Relaxed surfaces of PtPd2B (Pnma)

Miller indices refer to the conventional cell with roughly a = 5.7 Å, b = 7.5 Å, c = 5.2 Å. A slab's termination, or an adsorbate's site, needn't be the most stable one. Unless it was free, the lattice is the bulk crystal's, which may come from another functional.

A (101) slab (12 B, 24 Pd and 12 Pt atoms), relaxed in r2SCAN with the first 23 atoms held:
48
Lattice="7.5873 0 0 0 7.6535 0 0 0 24.607" pbc="T T F"
Pd 0.809 4.39 5.968
Pd 0.809 7.09 5.968
Pd 3.272 0.559 6.119
Pd 3.272 3.268 6.119
Pd 6.055 0.581 7.153
Pd 6.055 3.246 7.153
Pt 4.532 5.74 7.161
Pt 1.169 1.913 7.497
B 4.145 0.034 7.832
B 0.348 3.835 7.816
B 4.145 3.793 7.832
B 0.348 7.645 7.816
Pt 7.156 5.74 8.322
Pd 2.239 4.404 8.53
Pd 2.239 7.077 8.53
Pt 3.844 1.913 8.716
Pd 5 4.408 9.665
Pd 5 7.072 9.665
Pd 7.51 0.582 9.829
Pd 7.51 3.245 9.829
Pt 1.122 5.74 10.826
Pd 2.667 0.582 10.987
Pd 2.667 3.245 10.987
Pt 5.327 1.913 11.178
B 0.751 0.01 11.628
B 0.751 3.817 11.628
B 4.566 3.833 11.625
B 4.566 7.648 11.625
Pt 3.77 5.74 12.03
Pd 6.441 4.407 12.319
Pd 6.441 7.073 12.319
Pt 0.362 1.913 12.464
Pd 1.601 4.364 13.417
Pd 1.601 7.116 13.417
Pd 4.139 0.53 13.583
Pd 4.139 3.296 13.583
Pt 5.364 5.74 14.725
Pd 6.846 0.585 14.852
Pd 6.846 3.242 14.852
Pt 1.861 1.913 15.021
B 1.141 0.027 15.474
B 1.141 3.8 15.474
B 4.975 3.871 15.482
Pt 0.389 5.74 15.512
B 4.975 7.609 15.482
Pt 4.445 1.913 15.941
Pd 3.016 4.427 15.985
Pd 3.016 7.053 15.985

A (101) slab (12 B, 24 Pd and 12 Pt atoms), relaxed in r2SCAN with the first 25 atoms held:
48
Lattice="7.5873 0 0 0 7.6535 0 0 0 24.607" pbc="T T F"
Pd 3.013 4.426 6.118
Pd 3.013 7.054 6.118
Pt 4.449 1.913 6.158
B 1.135 0.028 6.629
B 1.135 3.799 6.629
B 4.979 3.872 6.622
Pt 0.381 5.74 6.588
B 4.979 7.609 6.622
Pt 1.858 1.913 7.082
Pd 6.844 0.581 7.276
Pd 6.844 3.245 7.276
Pt 5.355 5.74 7.394
Pd 4.135 0.535 8.513
Pd 4.135 3.291 8.513
Pd 1.596 4.367 8.684
Pd 1.596 7.114 8.684
Pt 0.383 1.913 9.665
Pd 6.425 4.408 9.826
Pd 6.425 7.072 9.826
Pt 3.779 5.74 10.025
B 0.753 0 10.473
B 4.546 0 10.473
B 0.753 3.827 10.473
B 4.546 3.827 10.473
Pt 5.314 1.913 10.921
Pd 2.663 0.582 11.116
Pd 2.663 3.245 11.116
Pt 1.113 5.74 11.28
Pd 7.495 0.574 12.284
Pd 7.495 3.252 12.284
Pd 4.977 4.394 12.435
Pd 4.977 7.086 12.435
Pt 3.816 1.913 13.392
Pd 2.216 4.404 13.579
Pd 2.216 7.077 13.579
Pt 7.13 5.74 13.785
B 4.118 0.037 14.277
B 0.324 3.837 14.295
B 4.118 3.79 14.277
B 0.324 7.644 14.295
Pt 1.144 1.913 14.614
Pt 4.512 5.74 14.934
Pd 6.03 0.581 14.956
Pd 6.03 3.246 14.956
Pd 3.248 0.559 15.992
Pd 3.248 3.268 15.992
Pd 0.787 4.39 16.143
Pd 0.787 7.09 16.143

A (101) slab with H added as an adsorbate (12 B, 1 H, 24 Pd and 12 Pt atoms), relaxed in r2SCAN with the first 25 atoms held:
49
Lattice="7.5873 0 0 0 7.6535 0 0 0 24.607" pbc="T T F"
Pd 3.013 4.426 6.118
Pd 3.013 7.054 6.118
Pt 4.449 1.913 6.158
B 1.135 0.028 6.629
B 1.135 3.799 6.629
B 4.979 3.872 6.622
Pt 0.381 5.74 6.588
B 4.979 7.609 6.622
Pt 1.858 1.913 7.082
Pd 6.844 0.581 7.276
Pd 6.844 3.245 7.276
Pt 5.355 5.74 7.394
Pd 4.135 0.535 8.513
Pd 4.135 3.291 8.513
Pd 1.596 4.367 8.684
Pd 1.596 7.114 8.684
Pt 0.383 1.913 9.665
Pd 6.425 4.408 9.826
Pd 6.425 7.072 9.826
Pt 3.779 5.74 10.025
B 0.753 0 10.473
B 4.546 0 10.473
B 0.753 3.827 10.473
B 4.546 3.827 10.473
Pt 5.314 1.913 10.921
Pd 2.664 0.644 11.021
Pd 2.661 3.279 11.119
Pt 1.1 5.725 11.27
Pd 7.568 0.482 12.344
Pd 7.476 3.197 12.285
Pd 5.075 7.066 12.409
Pd 4.961 4.395 12.467
Pt 3.786 1.905 13.337
Pd 2.377 7.093 13.393
Pd 2.111 4.357 13.581
Pt 7.116 5.607 13.9
B 4.31 0.081 14.211
B 4.05 3.783 14.257
B 0.261 3.686 14.367
B 0.542 7.385 14.423
Pt 1.171 1.74 14.587
Pd 5.901 3.038 14.857
Pd 6.234 0.391 15.026
Pt 4.454 5.747 14.982
Pd 1.621 6.134 15.778
Pd 3.409 0.619 15.924
Pd 3.13 3.324 15.971
Pd 0.47 3.774 16.349
H 3.476 6.405 16.299

A (101) slab with H added as an adsorbate (12 B, 1 H, 24 Pd and 12 Pt atoms), relaxed in r2SCAN with the first 25 atoms held:
49
Lattice="7.5873 0 0 0 7.6535 0 0 0 24.607" pbc="T T F"
Pd 3.013 4.426 6.118
Pd 3.013 7.054 6.118
Pt 4.449 1.913 6.158
B 1.135 0.028 6.629
B 1.135 3.799 6.629
B 4.979 3.872 6.622
Pt 0.381 5.74 6.588
B 4.979 7.609 6.622
Pt 1.858 1.913 7.082
Pd 6.844 0.581 7.276
Pd 6.844 3.245 7.276
Pt 5.355 5.74 7.394
Pd 4.135 0.535 8.513
Pd 4.135 3.291 8.513
Pd 1.596 4.367 8.684
Pd 1.596 7.114 8.684
Pt 0.383 1.913 9.665
Pd 6.425 4.408 9.826
Pd 6.425 7.072 9.826
Pt 3.779 5.74 10.025
B 0.753 0 10.473
B 4.546 0 10.473
B 0.753 3.827 10.473
B 4.546 3.827 10.473
Pt 5.314 1.913 10.921
Pd 2.666 3.183 11.027
Pd 2.661 0.549 11.121
Pt 1.11 5.751 11.274
Pd 7.489 0.637 12.285
Pd 7.573 3.345 12.343
Pd 5.062 4.385 12.417
Pd 4.974 7.074 12.439
Pt 3.755 1.896 13.359
Pd 2.369 4.366 13.414
Pd 2.117 7.106 13.582
Pt 7.153 5.843 13.874
B 4.064 0.016 14.242
B 4.286 3.739 14.232
B 0.263 0.112 14.361
B 0.561 4.094 14.491
Pt 1.134 2.078 14.61
Pd 5.914 0.809 14.824
Pt 4.501 5.733 14.914
Pd 6.222 3.448 15.043
Pd 1.746 5.33 15.814
Pd 3.402 3.136 15.906
Pd 3.141 0.411 16.008
Pd 0.423 0.008 16.358
H 1.985 6.914 16.832

A (101) slab with H added as an adsorbate (12 B, 1 H, 24 Pd and 12 Pt atoms), relaxed in r2SCAN with the first 23 atoms held:
49
Lattice="7.5873 0 0 0 7.6535 0 0 0 24.607" pbc="T T F"
Pd 0.809 4.39 5.968
Pd 0.809 7.09 5.968
Pd 3.272 0.559 6.119
Pd 3.272 3.268 6.119
Pd 6.055 0.581 7.153
Pd 6.055 3.246 7.153
Pt 4.532 5.74 7.161
Pt 1.169 1.913 7.497
B 4.145 0.034 7.832
B 0.348 3.835 7.816
B 4.145 3.793 7.832
B 0.348 7.645 7.816
Pt 7.156 5.74 8.322
Pd 2.239 4.404 8.53
Pd 2.239 7.077 8.53
Pt 3.844 1.913 8.716
Pd 5 4.408 9.665
Pd 5 7.072 9.665
Pd 7.51 0.582 9.829
Pd 7.51 3.245 9.829
Pt 1.122 5.74 10.826
Pd 2.667 0.582 10.987
Pd 2.667 3.245 10.987
Pt 5.33 1.913 11.176
B 0.747 0.01 11.623
B 0.747 3.817 11.623
B 4.571 3.83 11.63
B 4.571 7.651 11.63
Pt 3.772 5.74 12.017
Pd 6.445 4.41 12.328
Pd 6.445 7.071 12.328
Pt 0.36 1.913 12.464
Pd 1.612 4.379 13.408
Pd 1.611 7.102 13.407
Pd 4.153 0.51 13.599
Pd 4.154 3.317 13.599
Pt 5.471 5.74 14.801
Pd 6.87 0.585 14.862
Pd 6.87 3.242 14.862
Pt 1.917 1.914 14.969
B 1.164 0.061 15.402
B 1.164 3.766 15.403
B 4.999 3.88 15.504
B 4.998 7.6 15.504
Pt 0.462 5.74 15.704
Pt 4.473 1.914 15.922
Pd 3.019 4.401 16.033
Pd 3.018 7.08 16.034
H 1.822 5.74 16.777

A (101) slab with H added as an adsorbate (12 B, 1 H, 24 Pd and 12 Pt atoms), relaxed in r2SCAN with the first 25 atoms held:
49
Lattice="7.5873 0 0 0 7.6535 0 0 0 24.607" pbc="T T F"
Pd 3.013 4.426 6.118
Pd 3.013 7.054 6.118
Pt 4.449 1.913 6.158
B 1.135 0.028 6.629
B 1.135 3.799 6.629
B 4.979 3.872 6.622
Pt 0.381 5.74 6.588
B 4.979 7.609 6.622
Pt 1.858 1.913 7.082
Pd 6.844 0.581 7.276
Pd 6.844 3.245 7.276
Pt 5.355 5.74 7.394
Pd 4.135 0.535 8.513
Pd 4.135 3.291 8.513
Pd 1.596 4.367 8.684
Pd 1.596 7.114 8.684
Pt 0.383 1.913 9.665
Pd 6.425 4.408 9.826
Pd 6.425 7.072 9.826
Pt 3.779 5.74 10.025
B 0.753 0 10.473
B 4.546 0 10.473
B 0.753 3.827 10.473
B 4.546 3.827 10.473
Pt 5.314 1.913 10.921
Pd 2.664 0.582 11.113
Pd 2.664 3.245 11.113
Pt 1.107 5.74 11.274
Pd 7.483 0.572 12.277
Pd 7.483 3.255 12.277
Pd 4.975 4.395 12.456
Pd 4.975 7.085 12.456
Pt 3.798 1.913 13.405
Pd 2.21 4.401 13.562
Pd 2.21 7.08 13.562
Pt 7.124 5.74 13.78
B 4.118 0.038 14.279
B 0.32 3.837 14.286
B 4.118 3.788 14.279
B 0.32 7.644 14.286
Pt 1.139 1.913 14.605
Pd 6.029 0.579 14.95
Pd 6.029 3.248 14.95
Pt 4.486 5.74 15.02
Pd 3.236 0.546 15.997
Pd 3.236 3.281 15.997
Pd 0.757 4.387 16.141
Pd 0.757 7.094 16.141
H 3.645 5.74 16.394

A (101) slab with S added as an adsorbate (12 B, 24 Pd, 12 Pt and 1 S atoms), relaxed in r2SCAN with the first 25 atoms held:
49
Lattice="7.5873 0 0 0 7.6535 0 0 0 24.607" pbc="T T F"
Pd 3.013 4.426 6.118
Pd 3.013 7.054 6.118
Pt 4.449 1.913 6.158
B 1.135 0.028 6.629
B 1.135 3.799 6.629
B 4.979 3.872 6.622
Pt 0.381 5.74 6.588
B 4.979 7.609 6.622
Pt 1.858 1.913 7.082
Pd 6.844 0.581 7.276
Pd 6.844 3.245 7.276
Pt 5.355 5.74 7.394
Pd 4.135 0.535 8.513
Pd 4.135 3.291 8.513
Pd 1.596 4.367 8.684
Pd 1.596 7.114 8.684
Pt 0.383 1.913 9.665
Pd 6.425 4.408 9.826
Pd 6.425 7.072 9.826
Pt 3.779 5.74 10.025
B 0.753 0 10.473
B 4.546 0 10.473
B 0.753 3.827 10.473
B 4.546 3.827 10.473
Pt 5.314 1.913 10.921
Pd 2.667 0.591 11.101
Pd 2.666 3.248 11.115
Pt 1.115 5.739 11.267
Pd 7.499 0.56 12.285
Pd 7.47 3.248 12.268
Pd 4.962 4.417 12.457
Pd 4.987 7.073 12.452
Pt 3.814 1.911 13.4
Pd 2.242 7.092 13.531
Pd 2.167 4.368 13.551
Pt 7.096 5.707 13.82
B 4.189 0.051 14.269
B 0.296 3.793 14.282
B 4.127 3.785 14.251
B 0.359 7.598 14.264
Pt 1.118 1.881 14.665
Pd 6.009 3.18 14.93
Pd 6.102 0.531 14.981
Pt 4.317 5.748 15.06
Pd 3.333 0.623 15.993
Pd 3.248 3.31 16.017
Pd 0.914 7.008 16.12
Pd 0.672 4.296 16.192
S 2.719 5.565 16.806

A (101) slab with S added as an adsorbate (12 B, 24 Pd, 12 Pt and 1 S atoms), relaxed in r2SCAN with the first 25 atoms held:
49
Lattice="7.5873 0 0 0 7.6535 0 0 0 24.607" pbc="T T F"
Pd 3.013 4.426 6.118
Pd 3.013 7.054 6.118
Pt 4.449 1.913 6.158
B 1.135 0.028 6.629
B 1.135 3.799 6.629
B 4.979 3.872 6.622
Pt 0.381 5.74 6.588
B 4.979 7.609 6.622
Pt 1.858 1.913 7.082
Pd 6.844 0.581 7.276
Pd 6.844 3.245 7.276
Pt 5.355 5.74 7.394
Pd 4.135 0.535 8.513
Pd 4.135 3.291 8.513
Pd 1.596 4.367 8.684
Pd 1.596 7.114 8.684
Pt 0.383 1.913 9.665
Pd 6.425 4.408 9.826
Pd 6.425 7.072 9.826
Pt 3.779 5.74 10.025
B 0.753 0 10.473
B 4.546 0 10.473
B 0.753 3.827 10.473
B 4.546 3.827 10.473
Pt 5.314 1.913 10.921
Pd 2.667 0.585 11.108
Pd 2.667 3.242 11.108
Pt 1.117 5.74 11.265
Pd 7.486 0.569 12.277
Pd 7.486 3.257 12.277
Pd 4.976 4.412 12.45
Pd 4.976 7.069 12.45
Pt 3.826 1.913 13.409
Pd 2.215 4.38 13.538
Pd 2.215 7.1 13.538
Pt 7.105 5.74 13.815
B 4.164 0.046 14.261
B 0.343 3.836 14.271
B 4.164 3.78 14.261
B 0.343 7.644 14.271
Pt 1.137 1.913 14.663
Pd 6.066 0.591 14.943
Pd 6.066 3.235 14.943
Pt 4.342 5.74 15.048
Pd 3.303 0.554 16.014
Pd 3.303 3.273 16.014
Pd 0.79 4.382 16.156
Pd 0.79 7.098 16.156
S 2.746 5.74 16.784

A (101) slab with S added as an adsorbate (12 B, 24 Pd, 12 Pt and 1 S atoms), relaxed in r2SCAN with the first 25 atoms held:
49
Lattice="7.5873 0 0 0 7.6535 0 0 0 24.607" pbc="T T F"
Pd 3.013 4.426 6.118
Pd 3.013 7.054 6.118
Pt 4.449 1.913 6.158
B 1.135 0.028 6.629
B 1.135 3.799 6.629
B 4.979 3.872 6.622
Pt 0.381 5.74 6.588
B 4.979 7.609 6.622
Pt 1.858 1.913 7.082
Pd 6.844 0.581 7.276
Pd 6.844 3.245 7.276
Pt 5.355 5.74 7.394
Pd 4.135 0.535 8.513
Pd 4.135 3.291 8.513
Pd 1.596 4.367 8.684
Pd 1.596 7.114 8.684
Pt 0.383 1.913 9.665
Pd 6.425 4.408 9.826
Pd 6.425 7.072 9.826
Pt 3.779 5.74 10.025
B 0.753 0 10.473
B 4.546 0 10.473
B 0.753 3.827 10.473
B 4.546 3.827 10.473
Pt 5.314 1.913 10.921
Pd 2.667 0.623 11.061
Pd 2.664 3.269 11.131
Pt 1.125 5.731 11.268
Pd 7.57 0.52 12.318
Pd 7.501 3.226 12.293
Pd 4.963 4.438 12.433
Pd 5.06 7.112 12.432
Pt 3.782 1.921 13.4
Pd 2.39 7.059 13.455
Pd 2.15 4.363 13.601
Pt 7.131 5.644 13.761
B 4.12 3.805 14.234
B 4.313 0.1 14.257
B 0.514 7.446 14.348
B 0.306 3.79 14.437
Pt 1.19 1.762 14.548
Pd 5.979 3.048 14.806
Pd 6.25 0.413 15.043
Pt 4.552 5.751 15
Pd 1.343 6.073 15.783
Pd 3.314 0.517 15.956
Pd 3.253 3.446 16.033
Pd 0.526 3.608 16.421
S 3.299 5.783 16.956

A (101) slab with S added as an adsorbate (12 B, 24 Pd, 12 Pt and 1 S atoms), relaxed in r2SCAN with the first 25 atoms held:
49
Lattice="7.5873 0 0 0 7.6535 0 0 0 24.607" pbc="T T F"
Pd 3.013 4.426 6.118
Pd 3.013 7.054 6.118
Pt 4.449 1.913 6.158
B 1.135 0.028 6.629
B 1.135 3.799 6.629
B 4.979 3.872 6.622
Pt 0.381 5.74 6.588
B 4.979 7.609 6.622
Pt 1.858 1.913 7.082
Pd 6.844 0.581 7.276
Pd 6.844 3.245 7.276
Pt 5.355 5.74 7.394
Pd 4.135 0.535 8.513
Pd 4.135 3.291 8.513
Pd 1.596 4.367 8.684
Pd 1.596 7.114 8.684
Pt 0.383 1.913 9.665
Pd 6.425 4.408 9.826
Pd 6.425 7.072 9.826
Pt 3.779 5.74 10.025
B 0.753 0 10.473
B 4.546 0 10.473
B 0.753 3.827 10.473
B 4.546 3.827 10.473
Pt 5.314 1.913 10.921
Pd 2.663 0.651 11.017
Pd 2.659 3.296 11.141
Pt 1.115 5.731 11.255
Pd 7.558 0.48 12.348
Pd 7.496 3.201 12.307
Pd 5.005 4.394 12.432
Pd 5.077 7.074 12.407
Pt 3.787 1.908 13.331
Pd 2.36 7.106 13.399
Pd 2.111 4.391 13.632
Pt 7.124 5.639 13.894
B 4.281 0.047 14.193
B 4.045 3.814 14.18
B 0.276 3.697 14.376
B 0.515 7.409 14.473
Pt 1.178 1.734 14.581
Pt 4.424 5.741 14.92
Pd 5.907 3.158 14.959
Pd 6.182 0.374 15.168
Pd 1.614 6.213 15.795
Pd 3.419 0.57 15.952
Pd 3.308 3.355 16.029
Pd 0.643 3.77 16.341
S 5.049 1.959 16.85

A (101) slab (12 B, 24 Pd and 12 Pt atoms), relaxed in r2SCAN with the first 25 atoms held:
48
Lattice="7.5873 0 0 0 7.6535 0 0 0 24.607" pbc="T T F"
Pd 3.013 4.426 6.118
Pd 3.013 7.054 6.118
Pt 4.449 1.913 6.158
B 1.135 0.028 6.629
B 1.135 3.799 6.629
B 4.979 3.872 6.622
Pt 0.381 5.74 6.588
B 4.979 7.609 6.622
Pt 1.858 1.913 7.082
Pd 6.844 0.581 7.276
Pd 6.844 3.245 7.276
Pt 5.355 5.74 7.394
Pd 4.135 0.535 8.513
Pd 4.135 3.291 8.513
Pd 1.596 4.367 8.684
Pd 1.596 7.114 8.684
Pt 0.383 1.913 9.665
Pd 6.425 4.408 9.826
Pd 6.425 7.072 9.826
Pt 3.779 5.74 10.025
B 0.753 0 10.473
B 4.546 0 10.473
B 0.753 3.827 10.473
B 4.546 3.827 10.473
Pt 5.314 1.913 10.921
Pd 2.666 0.649 11.016
Pd 2.661 3.287 11.128
Pt 1.098 5.726 11.273
Pd 7.49 3.182 12.284
Pd 0.008 0.486 12.357
Pd 4.979 4.395 12.448
Pd 5.096 7.079 12.405
Pt 3.803 1.914 13.333
Pd 2.404 7.104 13.393
Pd 2.129 4.382 13.599
Pt 7.161 5.627 13.875
B 4.307 0.078 14.221
B 0.263 3.68 14.331
B 4.061 3.788 14.254
B 0.584 7.4 14.456
Pt 1.193 1.764 14.629
Pd 5.913 3.039 14.87
Pt 4.48 5.753 14.923
Pd 6.253 0.386 15.018
Pd 1.706 6.28 15.816
Pd 3.479 0.72 15.918
Pd 3.156 3.432 16.004
Pd 0.497 3.937 16.286

A (210) slab (16 B, 32 Pd and 16 Pt atoms), relaxed in r2SCAN:
64
Lattice="5.0919 0 0 0 16.3078 0 0 0 24.8393" pbc="T T F"
Pd 0.754 12.815 7.829
Pd 1.661 4.613 7.932
Pd 3.323 8.984 8.166
Pt 1.678 15.525 8.177
Pd 4.294 0.833 8.373
B 0.014 5.606 8.423
Pt 0.687 7.519 8.379
B 2.482 13.613 8.359
Pd 0.746 10.252 8.522
Pd 1.81 2.03 8.616
Pt 3.41 11.87 8.923
Pt 4.195 3.797 8.964
Pd 3.271 6.471 9.111
Pd 4.222 14.595 9.185
B 2.474 10.079 9.598
B 2.696 0.131 9.662
B 0.099 2.105 9.701
Pd 0.763 5.656 10.432
Pd 1.747 13.737 10.419
Pt 1.744 8.427 10.739
Pt 0.874 0.281 10.792
Pd 4.323 9.884 10.771
Pd 3.417 1.842 10.909
B 2.551 6.505 11.066
B 0.035 14.614 11.115
Pd 0.836 3.164 11.341
Pd 1.803 11.213 11.259
Pt 4.258 12.756 11.522
Pt 3.408 4.657 11.584
Pd 3.376 15.564 11.747
Pd 4.287 7.412 11.828
B 0.019 11.014 12.318
B 2.565 2.96 12.522
Pd 1.741 6.562 13.011
Pd 0.83 14.718 13.092
Pt 1.713 1.218 13.317
Pt 0.862 9.317 13.256
Pd 3.382 10.81 13.498
Pd 4.349 2.761 13.58
B 2.581 15.668 13.724
B 0.005 7.47 13.773
Pd 0.871 12.132 13.931
Pt 3.42 13.694 14.048
Pd 1.777 4.09 14.069
Pt 4.29 5.547 14.101
Pd 4.293 0.237 14.42
Pd 3.309 8.318 14.407
B 2.645 11.869 15.139
B 5.02 3.895 15.241
B 0.15 13.844 15.178
Pd 0.725 7.503 15.729
Pd 1.676 15.687 15.654
Pt 0.864 2.104 15.916
Pt 1.649 10.177 15.875
Pd 4.356 11.944 16.224
Pd 3.292 3.722 16.317
B 2.56 8.368 16.416
B 5.028 0.361 16.48
Pt 3.233 6.456 16.46
Pd 1.748 13.141 16.466
Pd 0.777 4.99 16.673
Pt 4.224 14.757 16.662
Pd 4.207 9.361 16.907
Pd 3.3 1.159 17.01

A (210) slab with H added as an adsorbate (32 B, 1 H, 64 Pd and 32 Pt atoms), relaxed in r2SCAN with the first 66 atoms held:
129
Lattice="10.1839 0 0 0 16.3078 0 0 0 24.8393" pbc="T T F"
Pd 0.754 12.815 6.579
Pd 5.846 12.815 6.579
Pd 1.661 4.613 6.682
Pd 6.753 4.613 6.682
Pd 3.323 8.984 6.916
Pd 8.415 8.984 6.916
Pt 1.678 15.525 6.927
Pt 6.77 15.525 6.927
Pd 4.294 0.833 7.123
Pd 9.385 0.833 7.123
Pt 0.687 7.519 7.129
Pt 5.779 7.519 7.129
B 2.482 13.613 7.109
B 7.574 13.613 7.109
B 0.014 5.606 7.173
B 5.106 5.606 7.173
Pd 0.746 10.252 7.272
Pd 5.838 10.252 7.272
Pd 1.81 2.03 7.366
Pd 6.902 2.03 7.366
Pt 4.195 3.797 7.714
Pt 9.287 3.797 7.714
Pt 3.41 11.87 7.673
Pt 8.502 11.87 7.673
Pd 3.271 6.471 7.861
Pd 8.363 6.471 7.861
Pd 4.222 14.595 7.935
Pd 9.314 14.595 7.935
B 2.474 10.079 8.348
B 7.566 10.079 8.348
B 2.696 0.131 8.412
B 7.788 0.131 8.412
B 0.099 2.105 8.451
B 5.191 2.105 8.451
Pd 0.763 5.656 9.182
Pd 5.854 5.656 9.182
Pd 1.747 13.737 9.169
Pd 6.839 13.737 9.169
Pt 0.874 0.281 9.542
Pt 5.966 0.281 9.542
Pt 1.744 8.427 9.489
Pt 6.836 8.427 9.489
Pd 4.323 9.884 9.521
Pd 9.415 9.884 9.521
Pd 3.417 1.842 9.659
Pd 8.509 1.842 9.659
B 2.551 6.505 9.816
B 7.643 6.505 9.816
B 0.035 14.614 9.865
B 5.127 14.614 9.865
Pd 1.803 11.213 10.009
Pd 6.895 11.213 10.009
Pd 0.836 3.164 10.091
Pd 5.928 3.164 10.091
Pt 3.408 4.657 10.334
Pt 8.5 4.657 10.334
Pt 4.258 12.756 10.272
Pt 9.35 12.756 10.272
Pd 3.376 15.564 10.497
Pd 8.468 15.564 10.497
Pd 4.287 7.412 10.578
Pd 9.379 7.412 10.578
B 0.019 11.014 11.068
B 5.111 11.014 11.068
B 2.565 2.96 11.272
B 7.657 2.96 11.272
Pd 1.74 6.567 11.759
Pd 6.833 6.567 11.76
Pd 0.831 14.723 11.843
Pd 5.923 14.727 11.842
Pt 0.858 9.32 12.012
Pt 5.951 9.325 12.014
Pt 1.714 1.222 12.069
Pt 6.803 1.222 12.068
Pd 3.378 10.812 12.244
Pd 4.345 2.765 12.337
Pd 9.445 2.779 12.332
Pd 8.471 10.814 12.255
B 0.003 7.465 12.524
B 5.09 7.476 12.52
B 2.583 15.672 12.474
B 7.676 15.675 12.475
Pd 0.87 12.136 12.678
Pd 5.963 12.143 12.675
Pd 1.782 4.1 12.82
Pd 6.856 4.092 12.809
Pt 3.424 13.696 12.797
Pt 8.513 13.701 12.797
Pt 4.292 5.551 12.857
Pt 9.367 5.565 12.882
Pd 4.294 0.238 13.174
Pd 9.388 0.248 13.164
Pd 3.301 8.319 13.156
Pd 8.397 8.305 13.157
B 2.65 11.882 13.877
B 7.735 11.883 13.886
B 0.155 13.861 13.926
B 5.245 13.852 13.929
B 5.025 3.9 14.003
B 10.138 3.899 13.996
Pd 1.679 15.688 14.407
Pd 6.771 15.688 14.407
Pd 0.729 7.512 14.477
Pd 5.846 7.491 14.454
Pt 1.665 10.19 14.63
Pt 6.731 10.187 14.612
Pt 0.88 2.106 14.665
Pt 5.954 2.104 14.667
Pd 8.395 3.74 15.037
Pd 4.353 11.931 14.974
Pd 9.445 11.955 14.971
Pd 3.299 3.729 15.073
B 5.029 0.361 15.235
B 10.124 0.37 15.227
Pt 3.254 6.468 15.224
B 2.56 8.369 15.165
B 7.659 8.403 15.156
Pd 1.747 13.142 15.214
Pd 6.83 13.141 15.22
Pt 8.337 6.481 15.341
Pd 0.799 5.001 15.424
Pd 5.883 4.999 15.428
Pt 4.224 14.757 15.414
Pt 9.313 14.769 15.409
Pd 8.398 1.182 15.742
Pd 4.221 9.34 15.658
Pd 9.311 9.383 15.656
Pd 3.305 1.166 15.764
H 7.945 6.35 16.842

A (210) slab with H added as an adsorbate (32 B, 1 H, 64 Pd and 32 Pt atoms), relaxed in r2SCAN with the first 66 atoms held:
129
Lattice="10.1839 0 0 0 16.3078 0 0 0 24.8393" pbc="T T F"
Pd 0.754 12.815 6.579
Pd 5.846 12.815 6.579
Pd 1.661 4.613 6.682
Pd 6.753 4.613 6.682
Pd 3.323 8.984 6.916
Pd 8.415 8.984 6.916
Pt 1.678 15.525 6.927
Pt 6.77 15.525 6.927
Pd 4.294 0.833 7.123
Pd 9.385 0.833 7.123
Pt 0.687 7.519 7.129
Pt 5.779 7.519 7.129
B 2.482 13.613 7.109
B 7.574 13.613 7.109
B 0.014 5.606 7.173
B 5.106 5.606 7.173
Pd 0.746 10.252 7.272
Pd 5.838 10.252 7.272
Pd 1.81 2.03 7.366
Pd 6.902 2.03 7.366
Pt 4.195 3.797 7.714
Pt 9.287 3.797 7.714
Pt 3.41 11.87 7.673
Pt 8.502 11.87 7.673
Pd 3.271 6.471 7.861
Pd 8.363 6.471 7.861
Pd 4.222 14.595 7.935
Pd 9.314 14.595 7.935
B 2.474 10.079 8.348
B 7.566 10.079 8.348
B 2.696 0.131 8.412
B 7.788 0.131 8.412
B 0.099 2.105 8.451
B 5.191 2.105 8.451
Pd 0.763 5.656 9.182
Pd 5.854 5.656 9.182
Pd 1.747 13.737 9.169
Pd 6.839 13.737 9.169
Pt 0.874 0.281 9.542
Pt 5.966 0.281 9.542
Pt 1.744 8.427 9.489
Pt 6.836 8.427 9.489
Pd 4.323 9.884 9.521
Pd 9.415 9.884 9.521
Pd 3.417 1.842 9.659
Pd 8.509 1.842 9.659
B 2.551 6.505 9.816
B 7.643 6.505 9.816
B 0.035 14.614 9.865
B 5.127 14.614 9.865
Pd 1.803 11.213 10.009
Pd 6.895 11.213 10.009
Pd 0.836 3.164 10.091
Pd 5.928 3.164 10.091
Pt 3.408 4.657 10.334
Pt 8.5 4.657 10.334
Pt 4.258 12.756 10.272
Pt 9.35 12.756 10.272
Pd 3.376 15.564 10.497
Pd 8.468 15.564 10.497
Pd 4.287 7.412 10.578
Pd 9.379 7.412 10.578
B 0.019 11.014 11.068
B 5.111 11.014 11.068
B 2.565 2.96 11.272
B 7.657 2.96 11.272
Pd 1.744 6.564 11.761
Pd 6.84 6.566 11.761
Pd 0.829 14.724 11.84
Pd 5.922 14.721 11.843
Pt 0.86 9.321 12.011
Pt 5.96 9.32 12.005
Pt 1.713 1.219 12.067
Pt 6.803 1.222 12.072
Pd 3.38 10.815 12.247
Pd 8.471 10.815 12.249
Pd 4.344 2.766 12.343
Pd 9.442 2.755 12.329
B 0.004 7.467 12.52
B 5.101 7.474 12.522
B 2.581 15.669 12.474
B 7.672 15.67 12.475
Pd 0.87 12.141 12.676
Pd 5.96 12.132 12.683
Pd 1.778 4.088 12.823
Pd 6.875 4.091 12.82
Pt 4.302 5.548 12.835
Pt 3.424 13.697 12.799
Pt 8.513 13.695 12.801
Pt 9.395 5.54 12.858
Pd 4.29 0.239 13.174
Pd 9.382 0.233 13.174
Pd 3.312 8.316 13.161
Pd 8.406 8.323 13.16
B 2.651 11.887 13.88
B 7.734 11.873 13.887
B 0.152 13.849 13.933
B 5.248 13.85 13.929
B 5.036 3.915 13.99
B 10.121 3.873 13.992
Pd 1.673 15.677 14.405
Pd 6.761 15.688 14.406
Pd 0.743 7.51 14.468
Pd 5.835 7.498 14.467
Pt 1.649 10.198 14.619
Pt 6.748 10.176 14.634
Pt 0.869 2.09 14.666
Pt 5.942 2.108 14.675
Pd 4.355 11.934 14.975
Pd 9.444 11.939 14.972
Pd 3.305 3.693 15.084
Pd 8.393 3.715 15.065
B 5.018 0.359 15.234
B 10.115 0.357 15.238
Pt 3.291 6.491 15.244
Pt 8.327 6.457 15.208
B 2.542 8.397 15.17
B 7.673 8.375 15.175
Pd 1.743 13.135 15.222
Pd 6.834 13.139 15.219
Pd 0.73 5.018 15.445
Pd 5.901 4.987 15.427
Pt 4.222 14.751 15.415
Pt 9.308 14.755 15.416
Pd 4.216 9.347 15.656
Pd 9.317 9.361 15.67
Pd 3.288 1.138 15.783
Pd 8.384 1.159 15.757
H 2.536 5.191 16.054
